Relaxed structures from a DFT study of HfCl4 adsorbed on bare bixbyite In2O3(111)

They can include metastable forms and reference structures, such as a clean host or a free molecule. Learned potentials proposed many of the starting structures, and made any amorphous part.

A slab (Cl4HfIn48O72), relaxed in r2SCAN+rVV10 with the first 40 atoms held:
125
Lattice="14.3236 0 0 -7.1618 12.4046 0 0 0 29" pbc="T T F"
O -0.072 6.263 5
O 1.769 9.211 5
O -1.705 9.331 5
O 3.417 6.011 5.369
O -3.668 6.436 5.37
O 0.243 12.359 5.369
O 10.505 0.03 5.508
O 8.788 2.981 5.468
O 1.933 3.287 5.507
O 5.347 3.3 5.468
O 7.343 6.12 5.468
O 9.039 9.083 5.508
In -0.003 8.268 5.784
In 6.966 1.944 5.857
In 9.152 5.06 5.857
In 5.36 5.396 5.857
In -1.804 5.543 5.966
In 3.259 8.071 5.965
In -1.462 11.191 5.966
In 10.611 2.016 6.104
In 3.6 2.203 6.105
In 1.517 5.307 6.093
In 7.268 8.181 6.105
In -3.327 8.433 6.094
In 1.802 11.065 6.093
In 0.326 2.225 6.333
In -5.4 11.005 6.333
In 5.066 11.575 6.333
O 1.904 0.682 6.372
O 12.775 1.308 6.37
O 6.798 10.41 6.373
O 5.116 0.781 6.595
O 11.085 4.04 6.595
O 5.277 7.579 6.595
O -0.346 4.232 6.854
O 3.665 9.989 6.854
O -3.326 10.585 6.854
O 1.596 7.308 7.069
O -1.633 7.364 7.07
O 0.03 10.133 7.069
O 7.208 2.213 7.95
O 5.451 5.045 7.954
O 8.807 5.159 7.953
O 10.523 1.811 8.236
O 3.468 2.391 8.23
O 7.497 8.2 8.23
O 1.921 4.875 8.38
O -3.916 8.29 8.363
O 1.975 11.643 8.355
O 0.29 1.977 8.476
O -5.6 11.138 8.472
O 5.29 11.678 8.464
In 5.606 7.102 8.739
In 2.048 0.831 8.805
In 5.344 1.292 8.758
In 10.531 3.982 8.758
In 6.856 10.215 8.798
In 12.571 1.336 8.878
In -0.006 4.132 8.984
In 7.157 4.14 8.972
In -3.578 10.33 8.968
In 3.573 10.339 8.959
In 1.738 6.935 9.135
In -2.048 7.437 9.119
In 0.308 10.451 9.128
In 8.695 1.152 9.155
In 3.782 4.285 9.194
In 8.976 6.972 9.189
O -0.309 6.278 9.492
O 1.911 9.013 9.529
O 5.195 9.014 9.528
O -1.58 9.524 9.464
O -1.937 3.365 9.615
O -3.264 12.376 9.57
O 6.81 0.065 9.698
O 10.856 5.874 9.713
O 3.802 6.452 9.711
O 5.502 3.123 9.985
O 8.861 3.243 9.974
O 7.101 6.076 9.985
O 1.636 0.935 10.851
O 7.082 10.558 10.883
O 12.671 0.872 10.957
O 0.331 4.035 11.111
O -3.844 10.087 11.084
O 3.627 10.7 11.064
O 9.01 0.724 11.25
O 9.201 7.49 11.348
O 3.223 4.231 11.355
O 0.341 10.277 11.481
In -0.323 6.052 11.633
O 1.537 7 11.607
O -1.914 7.585 11.576
In -1.768 9.665 11.602
In 2.109 9.193 11.71
In 5.37 9.504 11.712
In 10.721 6.068 11.846
In 3.677 6.25 11.844
In -3.815 12.252 11.831
In 7.076 0.07 11.851
In -1.548 2.953 11.878
In 10.919 0.187 12.025
In 1.795 2.739 11.991
In 8.628 9.485 11.976
In 0.045 0.025 12.077
In 8.933 2.883 12.074
In 5.166 3.211 12.09
In 7.35 6.315 12.09
O -1.94 4.98 12.44
O 3.837 8.236 12.391
O -1.878 11.586 12.424
O 6.968 2.144 12.464
O 8.97 4.974 12.473
O 5.522 5.293 12.462
O 3.656 1.838 12.569
O 10.871 2.253 12.567
O 6.921 8.32 12.557
O 0.052 1.98 12.935
O -5.464 11.362 12.893
O 5.431 11.389 13.128
Cl 2.407 11.232 13.87
Hf 5.043 11.17 15.032
Cl 4.31 9.061 15.737
Cl 7.229 11.101 15.808
Cl 11.45 0.748 16.001

A slab (Cl4HfIn48O72), relaxed in r2SCAN+rVV10 with the first 40 atoms held:
125
Lattice="14.3236 0 0 -7.1618 12.4046 0 0 0 29" pbc="T T F"
O -0.072 6.263 5
O 1.769 9.211 5
O -1.705 9.331 5
O 3.417 6.011 5.369
O -3.668 6.436 5.37
O 0.243 12.359 5.369
O 10.505 0.03 5.508
O 8.788 2.981 5.468
O 1.933 3.287 5.507
O 5.347 3.3 5.468
O 7.343 6.12 5.468
O 9.039 9.083 5.508
In -0.003 8.268 5.784
In 6.966 1.944 5.857
In 9.152 5.06 5.857
In 5.36 5.396 5.857
In -1.804 5.543 5.966
In 3.259 8.071 5.965
In -1.462 11.191 5.966
In 10.611 2.016 6.104
In 3.6 2.203 6.105
In 1.517 5.307 6.093
In 7.268 8.181 6.105
In -3.327 8.433 6.094
In 1.802 11.065 6.093
In 0.326 2.225 6.333
In -5.4 11.005 6.333
In 5.066 11.575 6.333
O 1.904 0.682 6.372
O 12.775 1.308 6.37
O 6.798 10.41 6.373
O 5.116 0.781 6.595
O 11.085 4.04 6.595
O 5.277 7.579 6.595
O -0.346 4.232 6.854
O 3.665 9.989 6.854
O -3.326 10.585 6.854
O 1.596 7.308 7.069
O -1.633 7.364 7.07
O 0.03 10.133 7.069
O 7.217 2.207 7.947
O 5.431 5.046 7.949
O 8.793 5.134 7.943
O 10.516 1.812 8.226
O 3.457 2.385 8.235
O 7.481 8.212 8.235
O -3.914 8.291 8.341
O 1.928 4.868 8.365
O 1.98 11.639 8.373
O 0.314 1.981 8.48
O -5.596 11.132 8.472
O 5.304 11.673 8.479
In 5.353 1.301 8.738
In 2.038 0.816 8.802
In 12.571 1.366 8.799
In 10.528 3.99 8.758
In 5.598 7.132 8.758
In 6.878 10.222 8.88
In -0.004 4.143 8.971
In 7.144 4.128 8.965
In -3.573 10.309 8.978
In 3.58 10.339 8.98
In 1.731 6.915 9.119
In 8.969 6.947 9.129
In -2.054 7.442 9.132
In 0.289 10.453 9.131
In 8.714 1.145 9.176
In 3.785 4.29 9.187
O -0.306 6.269 9.469
O 1.882 9.001 9.485
O -1.585 9.545 9.525
O -3.264 12.381 9.526
O -1.929 3.391 9.567
O 5.216 9.06 9.617
O 6.833 0.082 9.687
O 10.854 5.864 9.7
O 3.796 6.477 9.71
O 5.497 3.11 9.979
O 8.861 3.211 9.974
O 7.059 6.041 9.958
O 1.614 0.808 10.911
O 12.671 0.966 10.851
O 7.244 10.574 10.977
O 0.325 4.02 11.098
O -3.877 10.124 11.107
O 3.493 10.685 11.107
O 9.151 7.439 11.188
O 9.045 0.701 11.336
O 3.211 4.241 11.334
O -1.938 7.565 11.476
In -0.353 6.048 11.609
O 1.522 6.961 11.568
In 2.066 9.102 11.628
O 0.355 10.28 11.564
In -1.766 9.644 11.722
In -3.763 12.292 11.71
In 7.073 0.11 11.821
In -1.558 2.986 11.839
In 3.689 6.259 11.843
In 10.698 6.129 11.867
In 5.34 9.595 11.866
In 11.028 0.197 11.989
In 1.785 2.727 11.967
In 8.667 9.334 11.999
In 14.23 0.042 12.053
In 8.958 2.894 12.081
In 5.167 3.22 12.082
In 7.339 6.293 12.055
O -1.883 11.672 12.31
O -1.96 4.99 12.425
O 3.784 8.241 12.449
O 3.641 1.85 12.506
O 6.979 2.171 12.455
O 8.966 4.977 12.453
O 5.508 5.287 12.471
O 6.865 8.281 12.485
O 10.894 2.253 12.582
O 0.052 1.97 12.911
O 5.403 11.467 12.932
O -5.086 11.176 13.27
Cl -4.649 8.1 14.122
Cl -1.803 9.492 14.42
Hf -4.056 10.581 14.791
Cl 4.117 0.182 15.433
Cl -5.455 10.302 16.622

A slab (Cl4HfIn48O72), relaxed in r2SCAN+rVV10 with the first 40 atoms held:
125
Lattice="14.3236 0 0 -7.1618 12.4046 0 0 0 29" pbc="T T F"
O -0.072 6.263 5
O 1.769 9.211 5
O -1.705 9.331 5
O 3.417 6.011 5.369
O -3.668 6.436 5.37
O 0.243 12.359 5.369
O 10.505 0.03 5.508
O 8.788 2.981 5.468
O 1.933 3.287 5.507
O 5.347 3.3 5.468
O 7.343 6.12 5.468
O 9.039 9.083 5.508
In -0.003 8.268 5.784
In 6.966 1.944 5.857
In 9.152 5.06 5.857
In 5.36 5.396 5.857
In -1.804 5.543 5.966
In 3.259 8.071 5.965
In -1.462 11.191 5.966
In 10.611 2.016 6.104
In 3.6 2.203 6.105
In 1.517 5.307 6.093
In 7.268 8.181 6.105
In -3.327 8.433 6.094
In 1.802 11.065 6.093
In 0.326 2.225 6.333
In -5.4 11.005 6.333
In 5.066 11.575 6.333
O 1.904 0.682 6.372
O 12.775 1.308 6.37
O 6.798 10.41 6.373
O 5.116 0.781 6.595
O 11.085 4.04 6.595
O 5.277 7.579 6.595
O -0.346 4.232 6.854
O 3.665 9.989 6.854
O -3.326 10.585 6.854
O 1.596 7.308 7.069
O -1.633 7.364 7.07
O 0.03 10.133 7.069
O 8.788 5.166 7.939
O 7.215 2.173 7.966
O 5.461 5.054 7.955
O 10.53 1.814 8.219
O 3.471 2.371 8.236
O 7.487 8.216 8.236
O 1.943 4.868 8.353
O -3.898 8.316 8.392
O 1.969 11.64 8.352
O 0.31 1.971 8.467
O -5.583 11.138 8.477
O 5.261 11.671 8.479
In 10.534 3.987 8.74
In 2.05 0.822 8.839
In 5.352 1.289 8.764
In 5.602 7.134 8.756
In 6.846 10.225 8.842
In 12.581 1.349 8.851
In 0.013 4.117 8.966
In 7.164 4.148 8.971
In 3.544 10.326 9.025
In -3.567 10.35 8.977
In 1.734 6.932 9.138
In -2.04 7.401 9.11
In 0.294 10.471 9.078
In 8.738 1.161 9.151
In 3.79 4.284 9.173
In 8.971 6.987 9.188
O -0.288 6.237 9.444
O -1.547 9.552 9.501
O -1.93 3.391 9.577
O 1.78 9.034 9.618
O 5.165 9.04 9.589
O -3.227 12.38 9.618
O 10.813 5.862 9.682
O 3.801 6.456 9.697
O 6.821 0.025 9.775
O 5.51 3.121 9.963
O 8.873 3.256 9.96
O 7.106 6.089 9.991
O 1.637 0.885 10.887
O 12.708 0.94 10.899
O 7.15 10.521 10.891
O 0.358 3.996 11.082
O -3.777 10.173 11.147
O 9.107 0.755 11.215
O 3.417 10.657 11.163
O -1.915 7.464 11.348
O 9.24 7.534 11.338
O 3.247 4.207 11.353
O 1.56 6.917 11.536
In -0.305 5.994 11.595
In -1.836 9.522 11.606
In 10.741 6.061 11.819
In 3.712 6.242 11.833
In 2.038 9.064 11.821
In 7.158 0.234 11.856
In -1.515 2.939 11.866
In 5.35 9.591 11.872
In -3.839 12.246 11.895
In 11.032 0.175 12.033
In 1.812 2.709 11.982
In 8.637 9.48 12.03
O 0.214 10.164 12.033
In 9.019 2.921 12.062
In 5.178 3.244 12.065
In 7.367 6.342 12.094
In 7.152 12.392 12.167
O 7.012 2.263 12.404
O -1.922 4.959 12.429
O 3.851 8.201 12.43
O 3.716 1.801 12.545
O 8.996 5.005 12.462
O 5.544 5.302 12.459
O 10.913 2.249 12.604
O 6.934 8.317 12.602
O -1.686 11.616 12.801
O 5.397 11.441 12.946
O 0.088 1.988 12.951
O -5.451 11.346 12.966
Cl -2.341 8.882 14.098
Hf -0.518 10.599 14.142
Cl 1.354 12.254 14.138
Cl 1.136 8.79 14.483
Cl -1.143 11.32 16.268

A slab (Cl4HfIn48O72), relaxed in r2SCAN+rVV10 with the first 40 atoms held:
125
Lattice="14.3236 0 0 -7.1618 12.4046 0 0 0 29" pbc="T T F"
O -0.072 6.263 5
O 1.769 9.211 5
O -1.705 9.331 5
O 3.417 6.011 5.369
O -3.668 6.436 5.37
O 0.243 12.359 5.369
O 10.505 0.03 5.508
O 8.788 2.981 5.468
O 1.933 3.287 5.507
O 5.347 3.3 5.468
O 7.343 6.12 5.468
O 9.039 9.083 5.508
In -0.003 8.268 5.784
In 6.966 1.944 5.857
In 9.152 5.06 5.857
In 5.36 5.396 5.857
In -1.804 5.543 5.966
In 3.259 8.071 5.965
In -1.462 11.191 5.966
In 10.611 2.016 6.104
In 3.6 2.203 6.105
In 1.517 5.307 6.093
In 7.268 8.181 6.105
In -3.327 8.433 6.094
In 1.802 11.065 6.093
In 0.326 2.225 6.333
In -5.4 11.005 6.333
In 5.066 11.575 6.333
O 1.904 0.682 6.372
O 12.775 1.308 6.37
O 6.798 10.41 6.373
O 5.116 0.781 6.595
O 11.085 4.04 6.595
O 5.277 7.579 6.595
O -0.346 4.232 6.854
O 3.665 9.989 6.854
O -3.326 10.585 6.854
O 1.596 7.308 7.069
O -1.633 7.364 7.07
O 0.03 10.133 7.069
O 7.198 2.196 7.968
O 5.444 5.053 7.956
O 8.8 5.141 7.95
O 10.514 1.822 8.234
O 3.497 2.387 8.235
O 7.482 8.215 8.233
O -3.911 8.287 8.34
O 1.943 4.847 8.371
O 1.963 11.627 8.371
O 0.303 1.984 8.465
O -5.593 11.158 8.472
O 5.284 11.675 8.481
In 2.05 0.844 8.786
In 5.369 1.29 8.78
In 12.575 1.355 8.841
In 10.522 3.998 8.773
In 5.598 7.131 8.763
In 6.868 10.217 8.878
In -0.007 4.128 8.965
In 7.157 4.151 8.97
In -3.569 10.317 8.951
In 3.571 10.341 8.99
In 1.737 6.904 9.111
In -2.044 7.436 9.13
In 0.267 10.415 9.11
In 8.717 1.143 9.166
In 3.796 4.28 9.187
In 8.974 6.978 9.176
O -0.283 6.251 9.438
O 1.861 8.992 9.505
O -1.6 9.558 9.538
O -1.938 3.39 9.583
O 5.17 9.031 9.609
O -3.251 12.386 9.553
O 6.851 0.035 9.739
O 10.827 5.873 9.727
O 3.788 6.425 9.733
O 5.501 3.148 10.016
O 8.829 3.212 9.999
O 7.091 6.078 9.967
O 1.686 1.02 10.86
O 12.74 0.97 10.9
O 7.175 10.521 10.923
O -3.849 10.13 11.047
O 0.335 4.04 11.087
O 3.441 10.706 11.117
O 9.104 0.753 11.299
O 9.171 7.503 11.283
O -1.867 7.521 11.37
O 3.246 4.163 11.473
In -0.337 6.031 11.587
O 1.55 6.944 11.589
In 2.071 9.097 11.643
O 0.25 10.142 11.634
In -3.912 12.2 11.689
In -1.898 9.584 11.769
In 0.125 12.28 11.828
In -1.545 2.984 11.866
In 10.723 6.163 11.901
In 3.664 6.296 11.862
In 5.384 9.605 11.886
In 11.074 0.202 12.017
In 1.762 2.769 12.02
In 8.956 2.87 12.099
In 5.217 3.405 12.104
In 7.386 6.392 12.067
In 14.317 0 12.166
In 8.709 9.458 12.151
O -1.951 4.994 12.438
O 8.945 4.964 12.449
O 5.527 5.448 12.39
O 6.811 1.99 12.506
O 3.806 8.275 12.454
O -1.903 11.772 12.511
O 10.899 2.26 12.602
O 3.874 1.676 12.705
O 6.946 8.348 12.654
O -5.449 11.426 12.921
O 0.075 2.014 12.959
O 5.395 11.463 12.955
Cl -3.423 8.645 13.73
Hf 5.339 0.942 13.912
Cl 0.479 12.253 14.414
Cl 5.36 3.24 14.854
Cl -2.937 12.331 15.682
